Relaxed surfaces of Sr2SiO4 (P21/c)

Miller indices refer to the conventional cell with roughly a = 5.7 Å, b = 7.1 Å, c = 11.0 Å, beta = 117.9°. A slab's termination, or an adsorbate's site, needn't be the most stable one. Unless it was free, the lattice is the bulk crystal's, which may come from another functional.

A (12-1) slab (64 O, 16 Si and 32 Sr atoms), relaxed in r2SCAN with the first 44 atoms held:
112
Lattice="9.7481 0 0 0.6198 13.363 0 0 0 28.2094" pbc="T T F"
Sr 7.502 10.915 11.918
O 4.899 10.958 11.914
Si 5.901 0.712 12.049
Si 9.496 7.315 11.999
O 8.988 8.87 12.124
Sr 9.237 0.498 12.445
O 6.909 1.94 12.415
Sr 6.16 7.053 12.365
Sr 4.518 3.591 12.839
O 3.768 8.704 12.789
Sr 1.441 10.146 12.76
O 1.69 1.774 13.081
Si 1.182 3.329 13.205
Si 4.777 9.932 13.156
O 6.398 13.049 13.291
Sr 3.795 13.092 13.287
Sr 2.473 6.632 13.425
O 9.618 6.646 13.466
O 6.242 9.3 13.573
O 6.719 4.722 13.709
O 9.464 3.23 13.956
O 2.19 4.196 14.15
O 8.797 11.249 14.06
O 1.523 12.215 14.254
O 4.269 10.724 14.5
O 4.745 6.145 14.637
O 1.369 8.799 14.744
Sr 8.514 8.814 14.784
O 4.589 2.397 14.918
Sr 7.193 2.354 14.923
Si 9.806 12.116 15.004
O 8.678 0.308 15.128
Si 6.211 5.513 15.053
Sr 9.547 5.299 15.449
O 7.219 6.742 15.42
Sr 6.47 11.854 15.37
O 3.459 0.142 15.794
Sr 1.131 1.585 15.765
Sr 4.828 8.393 15.844
O 2 6.575 16.086
Si 4.467 1.37 16.161
Si 1.492 8.13 16.21
Sr 3.485 4.53 16.291
O 6.089 4.487 16.296
O 7.941 1.798 8.121
O 7.663 8.419 8.229
O 0.831 2.975 8.548
O 5.124 9.788 8.557
O 0.899 11.596 8.61
Si 9.065 2.618 8.986
O 4.489 6.178 9.018
Sr 7.072 6.233 9.031
Sr 8.723 12.9 8.962
Si 6.58 9.305 9.075
O 8.339 4.05 9.376
Sr 9.608 9.346 9.471
O 7.427 10.676 9.503
Sr 6.096 2.521 9.597
Sr 1.289 5.111 9.714
Sr 4.865 11.828 9.744
O 3.615 3.774 9.936
Si 1.575 11.675 10.07
Si 4.432 5.146 10.246
Sr 3.739 8.333 10.193
O 9.218 1.67 10.36
Sr 2.074 1.903 10.387
O 6.229 8.377 10.403
O 2.2 10.199 10.376
O 2.683 12.826 10.405
O 5.942 4.667 10.718
O 7.008 13.331 10.668
O 8.416 6.461 11.113
O 1.157 7.347 11.13
O 10.023 11.821 11.121
O 4.438 1.355 11.645
O 3.858 5.901 11.572
O 1.037 3.95 11.724
Sr 8.227 4.12 11.868
Sr 2.761 11.326 16.342
O 9.95 11.495 16.486
O 5.93 0.727 16.565
O 7.129 9.544 16.637
O 0.964 3.624 17.088
O 9.831 8.098 17.08
O 2.572 8.984 17.096
O 3.98 2.114 17.541
O 5.045 10.778 17.491
Sr 8.294 0.179 17.823
O 1.15 0.412 17.85
O 8.305 2.619 17.805
O 8.787 5.246 17.833
O 4.759 7.068 17.806
Sr 7.248 7.112 18.016
Si 6.555 10.299 17.963
Si 9.413 3.77 18.139
O 7.372 11.671 18.273
Sr 6.123 3.617 18.465
Sr 9.699 10.334 18.496
Sr 4.892 12.924 18.613
O 3.561 4.769 18.707
Sr 1.379 6.099 18.739
O 2.649 11.395 18.833
Si 4.408 6.14 19.135
Sr 2.264 2.545 19.247
Sr 3.916 9.212 19.179
O 6.499 9.267 19.191
Si 1.923 12.828 19.223
O 0.341 3.85 19.599
O 5.863 5.657 19.653
O 10.156 12.47 19.661
O 3.325 7.026 19.98
O 2.427 0.284 20.088

A (011) slab (32 O, 8 Si and 16 Sr atoms), relaxed in r2SCAN with the first 22 atoms held:
56
Lattice="5.6724 0 0 -0.5325 12.0412 0 0 0 26.4463" pbc="T T F"
Si 1.595 1.801 11.16
O 2.949 2.696 11.399
Sr 4.49 4.708 11.491
Sr 1.388 10.726 11.487
O 1.742 8.146 11.776
Sr 4.288 8.291 11.879
Si 1.508 6.544 12.091
O 1.361 1.01 12.588
Sr 4.487 1.063 12.758
O 2.797 5.985 12.92
O 0.153 6.496 13.016
O -0.153 10.196 13.43
O 2.876 10.707 13.527
Sr 1.718 3.588 13.688
O 4.844 3.641 13.858
Si 4.164 10.149 14.355
Sr 1.384 8.401 14.567
O 3.931 8.547 14.67
O 3.256 1.955 15.048
Sr 4.285 5.967 14.959
Sr 1.182 11.984 14.955
Si 4.61 2.85 15.286
O 2.8 6.224 7.871
O -0.071 6.277 7.923
Sr 1.012 11.32 8.103
O 4.246 11.81 8.163
Si 4.193 5.952 8.636
Sr 1.345 4.519 8.694
O 4.219 4.287 8.971
Sr 1.439 7.746 9.177
O 2.634 9.967 9.283
Sr 4.27 1.88 9.4
Si 4.019 10.812 9.463
O -0.29 9.912 9.652
O 1.817 0.907 9.799
O 4.131 6.756 10.081
O 1.247 5.678 10.754
O 3.828 11.754 10.79
O 0.27 2.712 10.961
O 0.263 1.939 15.486
O 1.845 4.939 15.656
O 4.425 11.015 15.692
O 1.542 9.936 16.365
O 4.388 3.744 16.647
O 0.29 6.78 16.794
Sr 1.935 2.771 17.046
Si 1.654 5.88 16.984
O 3.038 6.726 17.164
Sr 4.234 8.946 17.269
O 1.986 0.364 17.475
Sr 4.86 0.132 17.753
Si 1.48 10.741 17.811
O 1.426 4.882 18.283
Sr 4.66 5.372 18.344
O 0.071 10.415 18.523
O 2.872 10.468 18.576

A (10-2) slab (48 O, 12 Si and 24 Sr atoms), relaxed in r2SCAN:
84
Lattice="7.0886 0 0 0 11.5431 0 0 0 29.0256" pbc="T T F"
Sr 3.415 1.067 7.845
Sr 0.13 6.838 7.845
O 1.322 0.089 8.155
O 2.611 3.218 8.23
O 2.222 5.86 8.155
O 0.933 8.989 8.23
O 0.147 4.318 8.89
Si 1.779 4.467 8.873
O 3.398 10.089 8.89
Si 1.765 10.239 8.873
O 5.545 1.244 9.015
O 5.088 7.016 9.015
Sr 4.755 4.419 9.202
Sr 5.878 10.191 9.202
Sr 0.936 1.579 10.169
Sr 2.608 7.351 10.169
O 2.338 4.608 10.422
O 1.206 10.379 10.422
O 3.35 1.212 10.46
Si 4.95 1.432 10.533
O 0.194 6.984 10.46
Si 5.683 7.204 10.533
O 5.396 2.89 11.132
O 5.237 8.661 11.132
O 5.678 0.261 11.436
O 4.955 6.032 11.436
Sr 0.122 4.779 11.819
Sr 3.422 10.551 11.819
Sr 3.535 4.033 12.534
Sr 0.01 9.804 12.534
O 1.206 2.556 12.583
O 2.338 8.327 12.583
O 1.899 5.752 13.273
O 1.645 11.523 13.273
Si 1.945 1.538 13.647
Sr 5.954 1.672 13.634
Si 1.6 7.309 13.647
Sr 4.679 7.444 13.634
O 3.541 1.802 13.708
O 0.003 7.573 13.708
O 5.825 4.227 13.913
O 4.808 9.999 13.913
O 1.264 1.871 15.113
O 2.28 7.643 15.113
O 3.548 4.296 15.318
O 7.085 10.068 15.318
Sr 1.135 4.426 15.392
Si 5.144 4.561 15.378
Sr 2.41 10.198 15.392
Si 5.489 10.332 15.378
O 5.19 0.346 15.753
O 5.443 6.118 15.753
O 5.883 3.543 16.442
O 4.75 9.314 16.442
Sr 3.554 2.066 16.492
Sr 7.079 7.837 16.492
Sr 6.967 1.319 17.207
Sr 3.666 7.091 17.207
O 2.134 0.066 17.59
O 1.411 5.838 17.59
O 1.693 3.209 17.894
O 1.852 8.98 17.894
Si 2.139 4.666 18.493
Si 1.405 10.438 18.493
O 4.75 1.491 18.604
O 3.739 4.886 18.566
O 5.883 7.262 18.604
O 6.894 10.657 18.566
Sr 6.152 4.519 18.857
Sr 4.481 10.291 18.857
Sr 2.333 1.679 19.824
Sr 1.211 7.45 19.824
O 1.544 4.854 20.01
O 2 10.626 20.01
O 6.942 1.781 20.136
O 3.691 7.552 20.136
Si 5.31 1.631 20.152
Si 5.323 7.403 20.152
O 4.478 2.881 20.795
O 6.155 8.652 20.795
O 4.867 0.238 20.871
O 5.766 6.01 20.871
Sr 3.674 5.032 21.181
Sr 6.959 10.803 21.181

A (12-2) slab (64 O, 16 Si and 32 Sr atoms), relaxed in r2SCAN with the first 46 atoms held:
112
Lattice="11.5431 0 0 -5.4447 11.9065 0 0 0 27.6986" pbc="T T F"
O 1.568 4.339 11.649
O 3.021 8.708 11.719
O 0.414 9.245 11.685
Si 1.899 9.915 11.758
Si -3.873 9.673 12.085
Sr 7.836 1.252 12.212
Sr 5.114 7.208 12.208
O -3.636 11.271 12.374
Sr -1.022 11.478 12.357
Sr 4.725 3.517 12.494
O 7.339 3.725 12.477
Sr 1.311 1.837 12.639
Sr -1.411 7.787 12.643
Si 7.576 5.323 12.766
Si 1.804 5.08 13.093
O 0.681 6.287 13.131
O 3.289 5.75 13.166
O 2.135 10.657 13.202
O -0.94 2.903 13.395
O -2.482 5.587 13.386
O -3.663 8.821 13.443
Sr 4.75 10.701 13.406
O 5.744 1.221 13.789
O 6.453 5.711 13.91
O 3.136 1.345 14.313
O 1.594 4.029 14.303
Sr 2.002 8.138 14.292
O -1.128 10.017 14.256
O 8.908 1.182 14.533
O 4.617 8.182 14.496
O -0.028 0.644 14.567
Si 10.393 1.852 14.605
Si 4.621 1.609 14.933
Sr -0.658 5.095 15.06
Sr -3.38 11.051 15.056
O 4.857 3.207 15.221
Sr 7.472 3.415 15.204
Sr 7.774 7.36 15.342
O -1.155 7.568 15.325
Sr 4.361 5.68 15.487
Sr 1.638 11.63 15.491
Si -0.918 9.166 15.613
Si 4.853 8.923 15.941
O 6.338 9.593 16.014
O 3.731 10.13 15.979
O -0.914 2.593 16.05
O -1.597 7.422 8.14
O 5.989 5.546 8.36
O 3.247 1.695 8.616
Sr 7.705 0.592 8.729
O 0.206 5.264 8.834
O 3.179 5.81 8.798
O 10.241 0.088 8.901
Si -1.126 6.154 9.047
Sr 2.018 3.727 9.128
Si 4.715 5.951 9.281
Sr 7.588 7.229 9.273
O 9.126 5.207 9.353
Sr -0.805 9.211 9.521
Si 4.346 1.302 9.737
O 5.895 1.828 9.678
O 5.013 7.532 9.693
Sr 7.083 4.033 9.826
O -1.114 11.557 9.773
Sr -3.67 11.887 9.755
Sr 4.44 9.803 9.964
O 9.008 2.12 10.109
Si 10.319 1.109 10.186
O 0.218 1.885 10.272
O -0.746 6.89 10.51
O 2.11 10.9 10.461
Sr 1.705 6.7 10.566
O 4.831 5.018 10.657
O -2.856 9.28 10.845
O 3.644 1.712 11.189
Sr -1.075 4.237 11.324
O 7.351 6.199 11.438
O 10.086 0.216 11.529
O 6.128 9.498 11.586
O 0.624 9.34 16.113
O 2.111 6.716 16.17
O 4.845 0.733 16.261
Sr 1.729 2.695 16.375
O 8.553 5.219 16.51
O -1.935 9.558 16.853
O 7.366 1.914 17.041
Sr 10.491 0.232 17.133
O 1.399 0.042 17.188
O 4.642 7.939 17.238
O 0.436 5.047 17.426
Si 1.878 5.823 17.512
O 3.189 4.811 17.59
Sr 2.312 9.036 17.734
Sr 5.113 2.898 17.873
Sr -1.121 6.952 17.943
O 7.866 7.281 17.925
O 6.302 5.104 18.021
Si 7.851 5.63 17.961
O 1.739 11.306 18.006
Sr -3.986 9.627 18.178
O 3.07 1.725 18.346
Si 7.482 0.98 18.418
Sr -0.835 11.609 18.425
Sr -1.364 3.204 18.571
Si 1.78 0.778 18.651
O 1.956 6.844 18.798
O 9.018 1.122 18.901
O 0.448 1.668 18.865
Sr 4.491 6.34 18.97
O 8.949 5.237 19.082
O 6.208 1.385 19.339
O -3.194 11.416 19.559

A (102) slab (64 O, 16 Si and 32 Sr atoms), relaxed in r2SCAN:
112
Lattice="7.0886 0 0 0 19.1439 0 0 0 26.9918" pbc="T T F"
O 2.166 0.968 7.72
O 1.379 10.54 7.72
O 4.551 2.927 8.07
O 6.082 12.499 8.07
Sr 2.145 3.218 8.254
Sr 1.399 12.79 8.254
O 7.013 4.143 8.574
O 3.62 13.715 8.574
Si 5.444 3.896 9.005
Sr 6.972 6.548 9.002
Si 5.189 13.468 9.005
Sr 3.661 16.12 9.002
Si 1.544 0.356 9.066
O 4.785 5.404 9.057
Si 2 9.928 9.066
O 5.848 14.976 9.057
O 7.012 0.185 9.191
Sr 4.617 0.836 9.19
O 3.621 9.757 9.191
Sr 6.016 10.408 9.19
O 1.278 8.487 9.405
O 2.266 18.059 9.405
Sr 3.445 7.176 9.9
Sr 0.099 16.748 9.9
O 2.119 1.402 10.265
O 1.425 10.974 10.265
O 5.391 3.195 10.518
O 5.242 12.767 10.518
O 1.405 6.037 10.765
O 2.139 15.609 10.765
O 5.74 7.509 10.92
O 4.893 17.081 10.92
Sr 0.025 1.745 11.614
Sr 3.519 11.317 11.614
O 4.803 0.382 11.824
O 5.83 9.954 11.824
O 3.498 8.629 11.923
O 0.046 18.201 11.923
Sr 1.074 8.544 12.015
Sr 2.47 18.116 12.015
Sr 5.963 5.214 12.131
Si 1.937 5.34 12.137
Si 5.105 8.504 12.073
Sr 4.67 14.786 12.131
Si 1.608 14.912 12.137
Si 5.528 18.076 12.073
O 3.554 5.312 12.204
O 7.079 14.884 12.204
Sr 3.525 2.51 12.33
O 1.297 3.85 12.309
Sr 0.019 12.081 12.33
O 2.247 13.422 12.309
O 1.323 6.242 13.371
O 2.222 15.814 13.371
O 1.622 1.086 13.456
O 5.467 7.895 13.536
O 1.922 10.658 13.456
O 5.166 17.467 13.536
O 5.766 2.738 13.621
O 4.867 12.31 13.621
O 5.791 5.131 14.683
Sr 3.563 6.471 14.662
O 4.842 14.703 14.683
Sr 7.07 16.043 14.662
O 3.535 3.669 14.788
O 0.009 13.241 14.788
Si 1.983 0.477 14.919
Si 5.152 3.641 14.855
Sr 1.125 3.766 14.861
Si 1.561 10.049 14.919
Si 5.481 13.213 14.855
Sr 2.419 13.338 14.861
Sr 6.015 0.436 14.977
Sr 4.618 10.008 14.977
O 3.59 0.352 15.068
O 7.043 9.924 15.068
O 2.286 8.598 15.167
O 1.259 18.17 15.167
Sr 7.063 7.236 15.378
Sr 3.57 16.808 15.378
O 1.349 1.472 16.072
O 2.196 11.044 16.072
O 5.683 2.943 16.227
O 4.95 12.515 16.227
O 1.697 5.786 16.474
O 1.847 15.358 16.474
O 4.969 7.579 16.727
O 5.664 17.151 16.727
Sr 3.643 1.805 17.092
Sr 6.99 11.377 17.092
O 5.81 0.493 17.586
O 4.823 10.065 17.586
Sr 2.471 8.145 17.802
O 0.076 8.796 17.801
Sr 1.073 17.717 17.802
O 3.468 18.368 17.801
O 2.304 3.577 17.935
Si 5.544 8.625 17.925
O 1.24 13.149 17.935
Si 5.089 18.197 17.925
Sr 0.117 2.432 17.99
Si 1.645 5.085 17.987
Sr 3.427 12.004 17.99
Si 1.9 14.657 17.987
O 0.076 4.838 18.418
O 3.469 14.41 18.418
Sr 4.943 5.762 18.738
Sr 5.69 15.334 18.738
O 2.537 6.054 18.922
O 1.007 15.626 18.922
O 4.923 8.013 19.272
O 5.71 17.585 19.272

A (11-2) slab (48 O, 12 Si and 24 Sr atoms), relaxed in r2SCAN with the first 32 atoms held:
84
Lattice="9.0788 0 0 -3.8768 10.8726 0 0 0 27.3128" pbc="T T F"
O 5.478 6.763 11.476
Sr -0.977 7.558 11.665
Sr 4.625 9.235 11.683
O -1.83 10.03 11.872
Sr 0.789 10.691 11.973
O 7.473 4.01 12.256
Sr 1.982 2.486 12.396
O 0.914 4.88 12.449
O 4.084 4.317 12.852
O 0.835 8.317 13.041
Si -0.494 4.629 13.253
Sr 7.561 1.651 13.355
O 5.015 1.88 13.387
O 2.902 10.023 13.394
O 3.29 7.393 13.54
Si -2.114 10.179 13.481
O 0.691 0.501 13.773
Si 2.219 8.588 13.832
O -1.034 6.014 13.926
O -2.798 8.744 13.919
Sr 5.499 6.243 13.958
Si 4.476 3.265 14.06
O -0.731 10.449 14.272
O -0.103 3.577 14.461
O 3.068 3.014 14.864
Sr 1.999 5.408 14.917
O 5.587 3.884 15.056
Sr -0.684 8.075 15.34
O 1.934 8.737 15.441
Sr 4.958 0.336 15.648
Sr 4.558 9.532 15.63
O 7.582 1.131 15.837
O 2.021 7.939 7.829
Sr 2.679 5.478 8.008
O 2.162 1.758 8.223
Sr 4.23 8.749 8.237
O 4.394 3.194 8.535
Sr 5.437 0.981 8.695
O 4.48 6.385 9.025
O 7.444 2.452 9.114
Si 3.026 2.647 9.228
O 4.609 10.805 9.317
Si 1.454 8.211 9.356
O -2.827 8.274 9.51
O 0.47 9.522 9.525
Sr -1.929 10.611 9.502
O 6.994 5.638 9.722
O 2.281 3.976 9.875
Si 5.839 6.728 9.868
O 0.852 6.777 9.9
Si 8.007 1.288 10.1
Sr -0.182 4.28 10.062
O 2.805 8.498 10.271
O 3.547 1.666 10.481
Sr 5.597 3.684 10.797
O 6.653 0.917 10.969
O 0.117 1.808 11.072
Sr 2.813 6.155 11.42
Sr 1.168 1.739 15.893
O 3.865 6.086 16.241
O 6.407 6.977 16.344
Sr 7.463 4.21 16.516
O 0.434 6.228 16.832
O -2.701 10.269 17.042
Si 5.053 6.606 17.213
Sr 4.164 3.614 17.251
O 3.129 1.117 17.412
Si 7.221 1.166 17.445
O 1.7 3.918 17.438
O 6.066 2.256 17.591
Sr 2.034 8.155 17.81
O -0.366 9.244 17.788
O 2.932 10.493 17.803
O 4.575 7.962 17.995
Si -1.349 10.556 17.956
Si 0.955 5.247 18.085
O 5.616 5.442 18.199
O -0.499 1.509 18.287
Sr -1.456 6.913 18.617
O -0.413 4.7 18.778
O 1.819 6.136 19.09
Sr 4.953 10.018 19.075
Sr 1.302 2.416 19.305
O -1.917 10.828 19.484

A (012) slab (48 O, 12 Si and 24 Sr atoms), relaxed in r2SCAN with the first 32 atoms held:
84
Lattice="5.6724 0 0 -0.5325 17.197 0 0 0 27.4008" pbc="T T F"
O 1.361 4.559 11.534
Sr 4.487 4.666 11.676
Sr 1.718 7.356 11.712
O 4.844 7.463 11.854
Sr 4.285 10.023 12.118
O 1.29 14.2 12.238
O 1.742 16.861 12.403
Sr 4.288 17.032 12.452
O 1.812 9.294 13.123
O 3.408 2.662 13.2
Si 1.508 15.455 13.234
O 0.379 2.148 13.279
Sr 4.49 13.525 13.28
O 0.306 11.486 13.355
O 3.256 6.27 13.538
Si 4.61 7.193 13.465
Si 1.595 10.674 13.936
O 2.949 11.597 13.863
O 0.227 6.38 14.046
Sr 1.715 4.342 14.121
O 0.153 15.718 14.122
Si 4.697 2.411 14.167
O 2.797 15.204 14.201
O 4.393 8.573 14.278
Sr 1.917 0.835 14.949
O 4.463 1.006 14.998
O 4.914 3.666 15.162
Sr 1.92 7.844 15.283
O 1.361 10.403 15.546
Sr 4.487 10.51 15.689
Sr 1.718 13.2 15.724
O 4.844 13.307 15.867
O 4.671 1.823 7.791
Sr 1.472 1.397 7.933
O 0.848 8.422 8.164
Sr 4.19 4.159 8.338
O 1.945 10.971 8.461
Sr 4.281 11.463 8.591
O 1.711 3.492 8.965
Si 1.419 9.581 9.118
O -0.235 13.618 9.287
O 2.757 13.91 9.347
Si 4.459 1.317 9.355
Sr 4.558 7.72 9.364
O 3.074 0.474 9.481
O 0.096 5.539 9.497
O 0.161 0.568 9.841
O 2.873 5.722 9.754
Si 1.503 4.839 9.901
O 2.658 9.079 10.115
O 0.094 10.009 10.072
Sr 1.186 15.554 10.105
Si 4.109 13.835 10.208
O 4.278 2.679 10.261
Sr 1.377 12.227 10.752
O 3.991 12.377 11.032
O 4.333 15.061 11.242
Sr 1.908 1.978 11.33
Sr 4.297 15.888 16.071
O 1.872 2.805 16.159
O 2.214 5.49 16.369
Sr 4.828 5.639 16.649
O 1.927 15.187 17.14
Si 2.096 4.031 17.193
Sr 5.019 2.312 17.296
O 0.438 7.857 17.329
O 3.547 8.787 17.285
Si 4.702 13.028 17.5
O 0.904 0.101 17.56
O 3.332 12.144 17.647
O 3.663 0.195 17.919
O 0.437 12.328 17.904
Sr 1.647 10.146 18.037
Si 1.746 16.55 18.045
O 3.448 3.956 18.054
O 0.767 4.248 18.114
Si 4.786 8.285 18.282
O 4.494 14.374 18.436
Sr 1.924 6.403 18.81
O 4.26 6.895 18.94
Sr 2.015 13.707 19.063
O 5.357 9.444 19.237
Sr 4.733 16.469 19.467
O 1.534 16.043 19.61
